Relaxed structures: amorphous SiO2/HfO2 with an oxide layer of 50% Eu and 50% Ga

Each slab has the added oxide between SiO2 below and HfO2 above. Learned potentials melted, quenched and relaxed it. DFT then relaxed only its middle, for up to 12 steps.

A slab (Eu4Ga4Hf24O108Si24), relaxed in r2SCAN:
164
Lattice="10.5 0 0 0 10.5 0 0 0 29" pbc="T T F"
O 5.676 0.878 5.239
O 5.989 3.707 5.371
O 4.788 8.552 5.455
O 7.83 5.786 5.647
O 5.156 6.067 6.002
Si 5.959 2.256 6.121
Si 6.423 5.077 6.147
O -0.001 6.681 6.094
O 2.629 6.923 6.134
Si 5.198 10.013 6.058
Si 4.192 7.309 6.361
O 2.158 2.069 6.516
O 1.403 4.589 6.511
Si 8.938 6.659 6.502
O 8.448 8.192 6.495
O 8.978 0.225 6.729
O 7.445 2.252 6.745
O 3.774 10.405 6.727
Si 1.363 6.176 6.834
O 10.113 2.678 7.037
O 6.44 9.789 7.079
O 4.737 2.256 7.221
Si 1.163 3.161 7.197
Si 3.377 1.341 7.311
Si 8.837 1.728 7.342
Si 8.029 9.513 7.287
O 6.666 4.734 7.741
O 8.926 6.031 8.012
O 4.245 7.67 7.959
O 1.363 6.406 8.462
O 6.693 7.176 8.582
Si 7.486 5.762 8.695
O 2.813 1.052 8.809
O 1.645 3.34 8.753
O 8.643 1.626 8.949
O 8.263 9.516 8.898
Si 5.213 7.354 9.199
Si 2.514 2.421 9.765
Si 8.717 0.226 9.867
O 4.646 6.041 9.955
Si 1.042 6.732 10.021
O 3.649 3.551 10.203
O 7.702 5.33 10.225
O 5.473 8.607 10.234
O 10.035 6.441 10.512
O 1.242 8.31 10.484
O 10.145 10.471 10.632
Si 3.579 5.095 10.762
O 2.11 5.783 10.75
O 7.586 10.402 11.045
O 1.812 1.876 11.07
Si 8.591 6.292 11.218
Si 6.695 8.93 11.248
O 7.781 7.711 11.297
Si 0.544 9.377 11.502
O 10.472 3.501 12.273
O 3.911 5.13 12.331
O 1.69 10.166 12.417
O 8.76 5.566 12.641
O 10.023 8.725 12.598
O 6.199 9.329 12.708
Hf 1.169 2.072 12.899
O 7.932 3.078 12.927
Si 9.245 4.059 13.145
O 5.346 3.334 13.331
Eu 8.155 10.436 13.511
O 2.65 3.161 13.586
Si 3.96 4.099 13.568
O 9.976 1.283 13.838
O 5.472 7.211 13.806
O 4.015 9.772 13.849
Si 2.425 9.951 13.939
Si 6.731 2.929 14.017
Si 5.328 8.766 14.2
O 6.548 1.352 14.33
Ga 10.437 8.139 14.346
O 1.786 8.587 14.525
O 1.797 0.731 14.727
O 9.654 4.106 14.7
O 0.524 6.501 14.914
O 4.107 4.933 14.95
O 6.615 9.456 15.07
O 9.48 9.481 15.173
O 7.055 3.786 15.355
Eu 2.749 6.631 15.384
Eu 6.184 6.025 15.503
O 8.253 6.851 15.512
Ga 9.609 5.635 15.727
Hf 10.312 0.844 15.821
O 4.438 8.162 15.83
Ga 6.555 0.591 16.071
O 8.346 1.278 16.229
O 10.444 2.35 17.206
Eu 8.185 8.421 17.232
O 6.037 1.98 17.266
Hf 7.977 3.192 17.303
O 9.295 4.791 17.366
O 2.692 7.249 17.546
O 6.219 7.189 17.471
O 10.164 7.301 17.511
O 2.861 4.56 17.627
O 6.215 9.916 17.569
O 10.284 10.1 17.553
O 2.899 2.063 17.682
O 6.301 4.487 17.68
O 2.833 9.731 17.768
Hf 4.562 8.48 17.882
Hf 4.535 3.268 18.042
Ga 1.378 3.147 18.172
Hf 1.143 8.508 18.181
O 8.125 1.915 18.899
Hf 9.759 5.909 19.119
Hf 2.901 0.667 19.181
Hf 6.413 0.655 19.184
Hf 9.861 0.768 19.196
Hf 2.815 5.892 19.169
Hf 6.448 5.925 19.156
O 8.123 7.094 19.167
O 4.552 7.026 19.302
O 4.687 1.824 19.446
O 1.111 1.763 19.48
O 1.007 4.514 19.464
O 4.55 4.52 19.627
O 8.106 4.594 19.627
O 1.116 7.047 19.558
O 4.673 9.79 19.587
O 8.145 9.966 19.572
O 1.073 9.796 19.701
O 2.852 0.439 21.261
O 6.352 0.442 21.262
O 9.845 0.443 21.262
O 2.853 5.689 21.26
O 6.351 5.692 21.26
O 9.844 5.692 21.261
O 2.857 3.163 21.452
O 6.357 3.165 21.458
O 9.856 3.167 21.458
O 2.858 8.413 21.453
O 6.358 8.416 21.458
O 9.855 8.417 21.458
Hf 1.107 4.279 21.744
Hf 4.607 4.28 21.745
Hf 8.105 4.282 21.747
Hf 1.107 9.529 21.745
Hf 4.608 9.53 21.746
Hf 8.105 9.533 21.749
Hf 2.857 1.694 22.845
Hf 6.357 1.695 22.848
Hf 9.856 1.696 22.847
Hf 2.857 6.943 22.843
Hf 6.357 6.943 22.846
Hf 9.856 6.946 22.846
O 1.103 0.4 23.215
O 4.607 0.4 23.217
O 8.102 0.403 23.222
O 4.606 5.649 23.216
O 1.103 5.65 23.213
O 8.102 5.652 23.219
O 1.109 2.841 23.271
O 4.605 2.842 23.272
O 8.108 2.845 23.273
O 1.109 8.091 23.27
O 4.606 8.091 23.272
O 8.108 8.094 23.274

A slab (Eu4Ga4Hf24O108Si24), relaxed in r2SCAN:
164
Lattice="10.5 0 0 0 10.5 0 0 0 29" pbc="T T F"
O 1.223 1.496 5.343
O 0.797 4.043 5.336
O 8.543 4.627 5.312
O 10.306 6.548 5.334
O 3.434 2.932 5.627
O 5.775 4.204 5.573
O 0.224 9.252 5.671
Si 10.056 5 5.816
Si 1.808 2.898 5.952
Si 1.114 0.074 6.124
Si 7.151 4.893 6.136
O 6.842 6.506 6.168
O 2.092 7.518 6.164
Si 0.482 7.724 6.216
O 2.669 10.062 6.177
Si 4.738 3.371 6.53
O 4.549 8.046 6.474
Si 3.081 8.616 6.812
Si 5.918 7.465 7.105
O 5.706 2.26 7.3
O 10.038 4.964 7.447
O 0.391 0.531 7.492
O 1.788 3.089 7.589
O 7.397 4.171 7.582
O 6.677 8.809 7.587
O 8.363 1.619 7.677
O 4.088 4.281 7.726
O 0.072 7.45 7.791
Si 7.131 2.637 8.067
Si 9.507 0.617 8.3
O 5.611 6.534 8.397
O 2.691 8.867 8.377
O 8.942 9.605 8.404
Si 2.647 4.184 8.462
O 1.87 5.605 8.451
Si 0.286 5.98 8.472
Si 7.537 9.067 8.932
O 9.822 1.318 9.704
O 7.076 2.753 9.69
O 7.895 7.75 9.786
O 10.042 5.88 9.866
Si 2.532 9.337 9.939
O 6.663 10.082 9.91
O 2.823 3.581 9.981
Si 5.608 6.32 9.995
O 4.18 5.688 10.33
O 3.982 10.011 10.28
O 1.328 10.348 10.432
O 6.714 5.241 10.655
O 5.463 7.803 10.69
Si 5.394 9.409 10.757
Ga 9.016 6.876 10.949
O 2.398 8.025 10.864
Si 0.073 0.741 11.009
Si 7.294 3.713 10.997
Si 3.148 4.716 11.098
O 1.753 5.518 11.298
O 8.862 3.879 11.493
Si 1.583 7.031 11.836
O 9.323 10.451 11.778
O 0.4 2.067 11.904
O 0.046 7.521 11.938
O 6.63 2.764 12.17
O 5.764 9.93 12.239
Hf 7.462 0.731 12.408
Si 9.844 3.118 12.616
O 3.811 4.454 12.554
O 8.059 7.046 12.559
O 2.283 6.925 13.331
O 8.737 2.117 13.383
Ga 3.931 6.032 13.496
O 5.495 7.082 13.461
O 0.08 4.105 13.643
Eu 9.749 8.864 13.644
O 1.247 9.76 13.63
Si 7.089 6.499 13.72
O 7.718 9.838 13.765
O 7.165 4.949 14.045
O 6.13 1.2 14.181
Hf 5.908 9.117 14.237
O 3.944 9.864 14.331
Hf 7.053 2.984 14.477
Si 2.344 9.789 14.768
O 9.958 7.005 14.92
O 7.281 7.49 15.036
Eu 0.981 5.493 15.115
O 3.604 5.605 15.247
O 2.245 0.735 15.634
O 5.381 3.413 15.656
Eu 4.561 1.14 15.797
O 2.186 8.603 15.879
O 8.124 2.308 15.965
O 2.899 3.272 16.039
O 9.146 9.436 16.003
Si 4.136 4.354 16.18
O 5.821 9.572 16.151
Hf 8.807 7.524 16.502
Ga 8.683 0.646 16.578
Hf 1.345 2.238 16.733
O 0.213 3.883 16.706
O 10.297 1.118 17.427
O 10.247 6.364 17.439
O 7.689 5.652 17.46
Ga 2.459 9.018 17.633
O 4.244 4.935 17.661
O 7.321 0.406 17.839
O 3.954 10.257 17.823
Hf 9.203 4.498 17.941
Hf 6.04 9.294 18.136
O 7.799 8.166 18.266
O 0.717 9.195 18.399
O 2.089 1.903 18.515
O 2.777 7.468 18.524
O 5.401 2.239 18.923
O 8.534 2.943 18.937
O 5.447 7.535 18.915
Hf 0.419 0.461 19.256
Hf 3.944 6.047 19.254
Hf 7.199 6.459 19.319
Eu 0.695 7.03 19.344
Hf 3.856 1.111 19.397
Hf 7.258 1.574 19.429
O 9.111 5.524 19.737
O 9.085 0.177 19.911
O 5.754 5.217 19.915
O 2.164 5.33 19.891
O 5.663 10.382 19.853
O 2.259 10.402 19.992
O 0.4 1.233 21.501
O 3.906 1.229 21.496
O 7.411 1.229 21.496
O 0.409 6.485 21.51
O 3.916 6.484 21.501
O 7.41 6.482 21.505
O 0.407 3.959 21.699
O 3.91 3.956 21.686
O 7.409 3.955 21.695
O 0.405 9.204 21.702
O 3.906 9.204 21.695
O 7.409 9.201 21.697
Hf 2.16 5.075 21.985
Hf 5.66 5.073 21.983
Hf 9.157 5.074 21.991
Hf 2.156 10.321 21.984
Hf 5.658 10.318 21.978
Hf 9.156 10.322 21.985
Hf 0.406 2.486 23.085
Hf 3.908 2.486 23.077
Hf 7.407 2.482 23.082
Hf 0.407 7.737 23.095
Hf 3.909 7.735 23.088
Hf 7.407 7.734 23.091
O 5.659 1.19 23.447
O 2.156 1.194 23.452
O 9.153 1.191 23.458
O 2.161 3.635 23.507
O 5.655 3.632 23.508
O 9.155 3.633 23.515
O 2.166 6.443 23.46
O 5.659 6.44 23.461
O 9.157 6.442 23.467
O 2.157 8.886 23.515
O 5.657 8.884 23.511
O 9.155 8.885 23.519

A slab (Eu4Ga4Hf24O108Si24), relaxed in r2SCAN:
164
Lattice="10.5 0 0 0 10.5 0 0 0 29" pbc="T T F"
O 4.267 8.167 5.232
O 5.078 5.465 5.286
O 4.216 2.88 5.36
O 3.462 0.288 5.475
O 9.48 2.924 5.672
O 6.843 3.628 5.724
O 1.594 2.156 5.754
Si 5.203 6.975 5.911
O 1.657 8.867 5.871
Si 3.172 1.799 6.031
Si 5.261 3.991 5.986
O 6.788 7.422 6.014
Si 3.259 9.254 5.982
O 10.28 0.239 6.107
O 8.656 5.58 6.195
O 9.494 8.159 6.243
Si 0.085 1.847 6.303
Si 8.335 3.964 6.299
Si 0.212 9.227 6.595
Si 8.275 7.118 6.675
O 4.516 6.729 7.351
O 3.427 1.845 7.642
O 4.916 3.97 7.598
O 3.715 9.208 7.553
O 0.013 2.103 7.905
O 8.313 3.641 7.88
O 0.502 9.185 8.213
O 8.092 7.309 8.296
Si 3.869 7.798 8.351
Si 4.4 2.756 8.571
Si 9.313 2.744 8.773
O 2.362 7.375 8.778
O 5.733 1.923 8.966
O 8.279 1.555 9.223
Si 1.084 8.267 9.425
O 4.986 8.113 9.523
Si 8.692 7.01 9.718
O 8.856 5.437 9.842
O 3.675 3.254 9.905
Si 6.901 1.525 10.043
O 10.17 7.612 9.997
O 9.809 3.19 10.23
O 6.949 0.012 10.674
O 1.635 9.012 10.724
O 3.479 0.757 10.783
O 7.484 7.425 10.758
Si 5.818 7.636 10.833
Si 9.671 4.617 10.965
O 0.738 5.083 11.046
Si 3.356 2.316 11.199
O 5.023 6.343 11.324
O 6.769 2.49 11.401
O 1.86 2.679 11.676
Ga 2.7 9.972 11.71
Si 1.621 4.24 12.128
O 5.806 8.712 12.051
O 3.096 4.854 12.195
Si 6.785 10.002 12.211
O 4.359 2.6 12.432
O 8.905 4.802 12.363
Si 4.147 5.984 12.649
Si 5.871 2.228 12.785
O 5.99 0.631 13.026
O 3.09 7.204 13.04
O 8.158 9.681 13.089
Eu 8.911 6.815 13.381
O 0.789 4.237 13.463
O 2.584 10.273 13.484
O 5.196 5.583 13.759
O 0.404 7.398 13.786
Si 1.934 7.16 14.217
O 6.229 2.82 14.266
O 9.668 1.842 14.419
Ga 9.854 3.729 14.442
Ga 8.681 0.262 14.561
O 4.831 9.246 14.646
Si 3.288 9.608 14.801
O 8.917 5.222 15.03
O 2.153 5.819 15.111
O 7.633 7.386 15.183
O 2.378 8.343 15.229
Eu 6.391 5.007 15.441
O 7.15 0.127 15.677
O 0.89 3.513 15.839
Eu 1.011 1.281 15.867
Hf 6.204 8.599 15.865
O 3.051 0.156 16.017
O 3.522 3.632 16.023
Si 2.161 4.506 16.004
O 9.801 10.135 15.986
Ga 6.514 1.841 16.085
O 5.189 6.895 16.251
O 7.648 3.261 16.357
Eu 9.039 6.716 17.086
O 5.077 1.689 17.455
O 2.274 5.141 17.595
O 5.156 8.973 17.606
O 10.145 1.761 17.68
O 10.125 4.902 17.717
O 7.512 5.306 17.745
O 7.798 8.696 17.654
Hf 3.978 6.984 17.813
Hf 8.91 10.463 17.835
O 7.657 1.461 17.935
O 2.371 1.679 17.869
O 4.824 5.084 17.942
O 2.663 8.643 17.917
Hf 8.836 3.424 18.023
Hf 3.768 3.365 18.098
Hf 3.693 10.451 18.058
O 0.054 7.137 18.784
O 0.008 10.168 19.029
Hf 0.968 5.169 19.23
Hf 0.993 1.698 19.338
Hf 6.326 5.25 19.344
Hf 6.5 8.668 19.326
Hf 6.277 1.609 19.394
O 5.164 7.072 19.383
Hf 1.292 8.554 19.362
O 5.186 3.275 19.549
O 5.152 10.465 19.532
O 10.407 3.379 19.627
O 2.423 3.47 19.695
O 7.692 3.465 19.72
O 2.411 6.779 19.764
O 7.616 6.946 19.82
O 7.768 10.31 19.778
O 2.453 10.457 19.767
O 6.553 1.65 21.415
O 1.304 1.653 21.414
O 1.304 5.151 21.416
O 6.551 5.152 21.416
O 6.554 8.648 21.414
O 1.303 8.652 21.414
O 9.083 1.649 21.614
O 3.831 1.652 21.615
O 9.081 5.146 21.615
O 3.831 5.154 21.614
O 9.082 8.649 21.612
O 3.832 8.652 21.613
Hf 2.721 3.403 21.899
Hf 7.97 3.397 21.9
Hf 2.72 6.903 21.899
Hf 7.971 6.898 21.899
Hf 2.721 10.401 21.899
Hf 7.972 10.4 21.899
Hf 0.059 1.647 23.002
Hf 5.306 1.65 23.002
Hf 0.057 5.146 23.002
Hf 5.306 5.152 23.003
Hf 0.056 8.648 23.001
Hf 5.309 8.65 23.001
O 1.355 3.399 23.372
O 4.161 3.404 23.427
O 6.601 3.399 23.371
O 9.413 3.397 23.427
O 1.355 6.902 23.373
O 4.164 6.904 23.426
O 6.605 6.903 23.374
O 9.414 6.898 23.424
O 1.355 10.399 23.372
O 4.163 10.4 23.426
O 6.603 10.403 23.371
O 9.413 10.398 23.426

A slab (Eu4Ga4Hf24O108Si24), relaxed in r2SCAN:
164
Lattice="10.5 0 0 0 10.5 0 0 0 29" pbc="T T F"
O 6.141 0.869 5.269
O 5.346 5.989 5.447
O 4.824 8.987 5.39
O 6.362 3.542 5.496
O 8.602 1.873 5.556
O 3.577 0.885 5.889
Si 7.016 2.098 5.896
Si 4.957 0.007 5.997
O 0.947 1.643 6.03
O 10.083 3.88 6.019
O 1.465 5.712 6.123
O 9.335 6.486 6.08
Si 5.143 7.518 6.057
Si 9.977 2.309 6.365
Si 5.979 4.816 6.426
O 6.708 7.78 6.537
Si 10.425 5.354 6.575
Si 2.174 0.802 6.71
O 1.809 9.721 6.682
O 3.753 7.246 6.92
Si 7.979 6.825 6.955
O 7.331 5.355 7.145
Si 2.366 6.455 7.274
O 6.782 2.084 7.509
O 5.356 10.391 7.595
O 5.014 4.557 7.706
O 1.222 7.476 7.819
O 9.706 1.882 7.911
Si 1.21 9.049 8.029
O 10.347 5.186 8.191
O 2.41 1.189 8.306
O 8.545 7.534 8.275
O 10.334 9.829 8.305
Si 6.513 0.741 8.366
O 2.702 5.34 8.401
O 7.905 10.429 8.384
Si 9.359 0.531 8.746
Si 4.13 4.897 9.022
Si 9.489 6.343 9.069
O 2.307 9.307 9.242
Si 2.45 0.356 9.692
O 6.331 1.247 9.897
O 3.763 3.553 9.908
O 8.363 5.525 9.88
O 4.831 5.861 10.136
O 10.464 7.144 10.089
O 9.315 0.865 10.313
O 3.66 0.982 10.523
O 1.275 0.537 10.773
Si 3.734 2.498 11.121
Si 10.335 0.278 11.406
Si 6.37 1.25 11.541
Si 8.345 5.464 11.497
Si 5.438 6.139 11.645
Si 10.157 7.6 11.613
O 5.901 7.67 11.674
O 10.012 9.21 11.709
O 5.175 2.416 11.881
O 6.782 5.155 11.896
O 9.434 4.448 11.999
O 5.853 10.287 11.957
O 8.752 6.953 12.06
O 2.626 2.787 12.291
O 7.521 1.853 12.489
O 0.894 7.149 12.543
O 10.238 0.949 12.827
Si 5.92 8.882 12.811
O 4.588 5.617 12.928
Eu 9.624 2.986 13.506
O 4.556 8.672 13.63
Eu 5.95 3.647 13.723
O 7.239 8.925 13.7
Si 2.64 2.643 13.945
O 1.865 4.991 13.897
Si 1.111 6.394 13.981
Eu 2.637 9.474 14.09
O 3.372 1.187 14.23
Eu 9.004 10.03 14.229
O 7.863 3.679 14.644
O 1.183 2.533 14.668
O 3.749 3.583 14.668
O 0.5 9.153 14.667
O 2.303 7.261 14.765
Hf 3.677 5.632 14.876
O 10.312 6.426 14.945
O 9.302 1.452 15.39
O 5.979 1.807 15.491
O 5.558 5.111 15.625
Ga 4.349 1.064 15.884
Hf 7.767 2.457 16.206
Hf 0.092 7.952 16.221
O 3.293 9.973 16.163
Ga 0.377 2.261 16.37
O 9.171 9.327 16.397
O 9.575 3.646 16.618
O 3.276 5.799 16.808
Ga 5.879 4.9 17.426
O 1.526 3.142 17.61
O 3.866 1.376 17.674
O 9.414 7.17 17.748
O 0.544 0.836 17.762
O 7.986 1.15 17.806
O 7.225 3.547 17.9
O 7.307 5.994 17.92
O 1.198 8.574 17.864
Hf 9.176 5.025 17.999
Hf 2.557 10.178 18.018
O 0.656 5.615 18.168
Hf 2.482 4.824 18.285
Hf 9.06 10.014 18.271
O 4.557 4.107 18.52
O 7.309 9.153 18.594
O 3.756 9.005 18.926
O 9.528 3.475 19.334
Hf 7.71 7.444 19.342
Hf 0.747 2.279 19.388
Hf 4.095 2.343 19.422
Hf 7.805 2.26 19.439
Hf 0.447 7.307 19.361
Ga 4.166 7.465 19.681
O 9.588 8.726 19.742
O 2.402 0.916 19.799
O 2.527 6.432 19.77
O 9.414 0.991 19.917
O 5.916 1.567 19.881
O 2.383 3.49 19.885
O 5.813 6.669 19.885
O 9.315 6.106 19.957
O 0.658 7.468 21.549
O 4.153 7.471 21.549
O 7.66 7.469 21.546
O 0.659 2.219 21.554
O 4.153 2.222 21.552
O 7.661 2.219 21.551
O 0.663 4.941 21.745
O 4.16 4.945 21.744
O 7.663 4.943 21.738
O 0.662 10.192 21.743
O 4.161 10.196 21.743
O 7.662 10.194 21.744
Hf 2.41 0.813 22.036
Hf 5.912 0.811 22.035
Hf 9.413 0.81 22.036
Hf 2.411 6.062 22.035
Hf 5.913 6.061 22.03
Hf 9.413 6.06 22.032
Hf 0.662 3.475 23.138
Hf 4.161 3.478 23.135
Hf 7.663 3.477 23.131
Hf 0.661 8.724 23.134
Hf 4.16 8.727 23.133
Hf 7.662 8.723 23.132
O 2.41 2.186 23.508
O 5.91 2.186 23.503
O 9.412 2.183 23.506
O 2.409 7.435 23.504
O 5.911 7.435 23.498
O 9.411 7.432 23.501
O 2.414 4.628 23.565
O 5.914 4.627 23.558
O 9.41 4.626 23.561
O 2.412 9.877 23.562
O 5.911 9.875 23.561
O 9.412 9.874 23.563

A slab (Eu4Ga4Hf24O108Si24), relaxed in r2SCAN:
164
Lattice="10.5 0 0 0 10.5 0 0 0 29" pbc="T T F"
O 1.266 4.502 5.287
O 0.423 7.21 5.396
O 9.204 5.132 5.464
O 2.024 1.841 5.613
O 6.231 4.824 5.652
O 7.524 7.031 5.721
O 1.295 9.807 5.681
O 9.134 9.117 5.836
O 6.347 9.361 5.802
Si 0.225 5.643 5.852
O 3.734 3.728 5.996
Si 2.143 3.384 6.117
Si 7.704 5.474 6.059
Si 0.193 8.676 6.121
O 3.873 10.435 6.205
Si 2.305 0.413 6.346
Si 7.675 8.526 6.283
Si 4.957 4.532 6.681
Si 5.14 9.681 6.878
O 4.251 5.845 7.319
O 0.579 5.734 7.446
O 7.866 5.01 7.607
O 4.654 8.32 7.617
O 1.551 3.405 7.658
O 0.396 8.59 7.712
O 2.048 0.667 7.93
O 5.615 3.677 7.898
O 7.579 8.41 7.908
O 5.914 10.472 8.079
O 7.849 2.363 8.347
Si 7.139 3.821 8.427
Si 4.088 7.032 8.407
Si 1.022 4.642 8.57
O 2.556 7.418 8.757
Si 7.001 9.549 8.902
Si 1.189 8.236 9.06
O 8.346 10.405 9.131
Si 2.348 0.388 9.512
Si 8.462 1.448 9.55
O 10.161 4.662 9.479
O 2.171 4.866 9.73
O 3.928 0.15 9.795
O 4.799 6.826 9.829
O 9.994 1.795 9.86
O 0.191 7.311 9.933
O 1.563 9.531 9.901
O 7.023 4.255 9.983
O 6.238 9.254 10.291
Si 10.053 5.948 10.494
O 1.823 1.434 10.642
O 7.676 1.622 10.932
O 8.531 6.186 10.887
Si 4.876 9.922 10.9
Si 0.281 1.441 11.239
Si 7.265 5.224 11.247
Si 2.149 5.13 11.351
Ga 6.123 2.055 11.547
Si 4.659 6.994 11.537
O 4.096 8.65 11.544
O 0.565 5.531 11.735
O 6.077 6.165 11.737
O 10.264 10.426 11.701
O 3.191 6.271 11.769
O 5.17 3.417 11.97
O 5.216 0.509 12.057
O 0.009 2.472 12.43
O 2.347 3.888 12.359
O 7.736 4.279 12.504
Si 0.176 9.704 13.087
O 0.743 8.143 13.259
O 4.846 7.361 13.354
O 1.474 0.057 13.55
Ga 0.765 3.757 13.468
Eu 3.982 2.864 13.64
O 8.74 6.343 13.756
Eu 3.062 8.804 13.845
Si 8.156 4.856 13.962
O 9.441 9.701 14.134
Ga 10.377 6.823 14.319
O 1.105 5.419 14.441
O 3.685 0.484 14.638
O 9.317 3.877 14.584
O 1.918 2.921 14.865
O 6.82 5.022 14.921
Hf 5.657 6.773 15.038
O 4.19 4.922 15.068
O 5.42 2.408 15.329
O 7.7 0.673 15.438
Si 9.157 0.088 15.456
Hf 1.881 0.88 15.461
O 10.285 1.312 15.5
O 4.345 8.201 15.726
Eu 5.599 0.202 15.832
O 1.717 9.326 15.83
O 7.076 7.896 15.973
Hf 2.227 4.764 16.088
O 9.959 7.094 16.204
Hf 9.593 3.029 16.441
Hf 5.567 3.968 16.429
O 9.543 9.707 16.796
O 2.289 6.625 16.936
O 7.689 3.597 16.958
O 0.586 4.094 17.039
O 5.384 6.076 17.117
Hf 0.88 8.161 17.153
O 3.572 3.805 17.298
O 2.187 1.15 17.392
Hf 8.374 7.8 17.481
Hf 3.968 7.822 17.667
O 6.106 1.118 17.769
O 4.335 9.855 17.803
O 9.195 1.712 17.957
Ga 7.367 2.332 18.319
O 7.669 9.356 18.545
O 2.311 8.629 18.592
O 5.861 3.834 18.658
O 10.097 8.437 18.69
O 5.504 8.008 18.944
Hf 2.58 0.083 18.964
Hf 6.01 5.89 19.028
O 7.875 6.514 19.001
Hf 9.407 10.449 18.979
Hf 5.921 10.114 19.124
Eu 3.684 3.605 19.406
O 0.729 0.654 19.629
O 4.099 5.906 19.621
O 7.634 1.019 19.743
O 4.179 1.114 19.704
O 2.478 4.911 21.262
O 5.981 4.902 21.265
O 9.477 4.906 21.262
O 2.473 10.157 21.262
O 5.979 10.153 21.267
O 9.469 10.156 21.265
O 2.476 7.433 21.447
O 2.478 2.181 21.463
O 5.978 2.178 21.47
O 9.476 2.181 21.466
O 5.975 7.427 21.455
O 9.473 7.431 21.452
Hf 0.724 6.316 21.74
Hf 4.223 6.314 21.745
Hf 7.725 6.311 21.745
Hf 0.725 1.067 21.751
Hf 4.226 1.067 21.757
Hf 7.727 1.064 21.758
Hf 2.478 3.652 22.848
Hf 9.479 3.652 22.85
Hf 2.474 8.897 22.841
Hf 5.976 8.894 22.845
Hf 9.474 8.895 22.844
Hf 5.979 3.649 22.852
O 0.727 4.941 23.213
O 4.225 4.94 23.217
O 7.73 4.939 23.22
O 0.721 10.186 23.216
O 4.221 10.185 23.219
O 7.723 10.183 23.225
O 0.729 2.501 23.279
O 4.227 2.501 23.284
O 7.729 2.498 23.286
O 0.726 7.745 23.267
O 4.222 7.745 23.271
O 7.724 7.743 23.272

A slab (Eu4Ga4Hf24O108Si24), relaxed in r2SCAN:
164
Lattice="10.5 0 0 0 10.5 0 0 0 29" pbc="T T F"
O 4.432 2.27 5.214
O 1.666 3.479 5.331
O 6.175 0.134 5.5
O 7.003 2.709 5.632
O 9.395 3.806 5.558
Si 5.783 1.675 5.941
Si 3.135 2.977 5.947
O 8.606 9.774 5.883
O 7.207 5.324 6.174
O 6.801 7.912 6.156
O 0.163 8.031 6.206
Si 0.353 3.848 6.282
Si 7.929 3.869 6.285
Si 7.053 9.508 6.326
O 0.58 0.2 6.44
O 3.737 4.37 6.512
Si 10.016 9.482 6.623
O 2.503 6.864 6.659
O 0.433 5.36 6.899
O 2.725 1.775 6.953
Si 6.63 6.561 7.061
Si 0.928 6.899 7.112
Si 3.577 5.791 7.258
O 5.041 6.431 7.35
Si 1.262 1.297 7.442
O 0.365 2.667 7.429
O 5.627 1.62 7.576
O 8.175 3.65 7.871
O 6.676 9.743 7.899
O 9.646 9.429 8.191
O 7.392 6.573 8.506
Si 6.426 0.661 8.633
O 2.892 5.455 8.69
O 0.65 7.372 8.667
O 1.536 0.612 8.871
O 7.923 1.244 8.896
Si 8.393 2.79 9.234
Si 10.129 8.437 9.381
O 5.547 0.36 9.948
O 9.896 2.894 9.862
Si 7.243 7.311 9.96
O 3.383 9.384 9.969
O 5.939 8.295 10.059
Si 1.95 10.17 10.123
Si 2.86 5.097 10.242
O 8.755 7.938 10.153
O 1.935 3.759 10.318
O 7.451 3.364 10.418
O 0.671 9.196 10.351
Si 4.918 9.484 10.54
O 4.43 4.893 10.661
Si 0.418 3.585 10.915
O 2.234 6.233 11.211
O 6.841 6.23 11.166
O 10.44 5.065 11.379
O 2.073 0.574 11.454
Si 5.544 5.334 11.722
Si 7.375 3.018 12.026
O 0.618 2.641 12.22
Si 0.927 6.101 12.21
O 4.911 9.46 12.165
O 6.984 1.508 12.272
O 10.123 0.193 12.425
Si 0.955 1.092 12.52
O 6.215 4.092 12.518
O 0.179 7.488 12.463
O 8.685 3.475 12.867
O 4.997 6.194 13.006
O 8.021 8.585 13.223
Hf 9.915 9.029 13.432
O 1.372 5.45 13.598
Si 4.277 9.449 13.684
Eu 7.121 0.129 13.886
Eu 7.124 6.718 13.95
O 2.99 8.521 13.912
O 1.555 0.966 14
O 4.259 0.528 14.161
O 3.609 3.669 14.482
Ga 4.482 5.26 14.59
O 5.564 8.846 14.603
Hf 9.386 3.583 14.714
O 8.853 5.511 14.835
Hf 2.99 1.917 14.977
O 9.075 10.208 15.026
O 7.879 2.247 15.091
O 0.49 8.658 15.099
Ga 1.642 4.939 15.329
O 0.92 3.221 15.373
O 5.979 5.659 15.551
O 3.159 6.071 15.644
Hf 2.195 7.878 15.66
O 6.479 0.348 16.116
O 3.364 9.466 16.317
O 0.73 6.178 16.411
Si 7.293 1.721 16.509
Ga 5.285 9.442 16.473
Ga 9.376 5.951 16.621
Hf 9.99 9.609 16.681
O 9.331 3.789 16.8
O 3.317 1.787 16.922
O 8.948 7.912 16.924
O 0.798 0.785 17.22
O 6.293 2.74 17.261
O 8.585 1.197 17.421
O 5.336 7.884 17.457
O 1.354 8.66 17.469
Hf 10.449 2.534 17.84
Eu 5.876 5.688 17.789
Hf 2.619 0.028 17.852
O 8.084 5.889 17.964
O 4.693 0.147 18.204
O 1.263 3.881 18.453
Hf 4.933 2.126 18.63
O 4.324 4.158 18.664
O 9.702 9.482 18.832
Hf 8.366 7.67 18.957
O 7.192 9.373 19.008
Hf 8.344 0.452 19.348
Hf 1.414 7.891 19.344
Eu 5.093 8.824 19.519
O 2.766 9.362 19.493
O 9.939 1.766 19.643
O 6.579 1.533 19.735
O 3.131 2.097 19.732
Hf 2.631 4.178 19.701
O 2.794 6.505 19.661
O 6.556 6.961 19.774
O 10.147 7.019 19.771
O 1.352 0.083 21.403
O 4.853 0.087 21.403
O 8.359 0.083 21.403
O 1.35 5.333 21.404
O 4.849 5.336 21.402
O 8.359 5.335 21.403
O 1.351 2.612 21.599
O 4.848 2.614 21.596
O 8.349 2.612 21.601
O 1.348 7.861 21.602
O 4.847 7.863 21.599
O 8.345 7.861 21.601
Hf 3.099 1.5 21.886
Hf 6.597 1.502 21.887
Hf 10.1 1.498 21.886
Hf 10.097 6.748 21.889
Hf 3.097 6.751 21.888
Hf 6.596 6.75 21.889
Hf 1.351 4.085 22.988
Hf 4.848 4.086 22.986
Hf 8.352 4.085 22.988
Hf 1.349 9.336 22.988
Hf 4.848 9.336 22.988
Hf 8.349 9.335 22.988
O 3.098 0.131 23.359
O 6.6 0.13 23.358
O 10.1 0.129 23.361
O 3.101 2.939 23.413
O 6.597 2.94 23.412
O 10.1 2.939 23.41
O 3.098 5.381 23.361
O 6.6 5.379 23.358
O 10.101 5.38 23.363
O 3.099 8.191 23.413
O 6.594 8.189 23.416
O 10.096 8.189 23.413
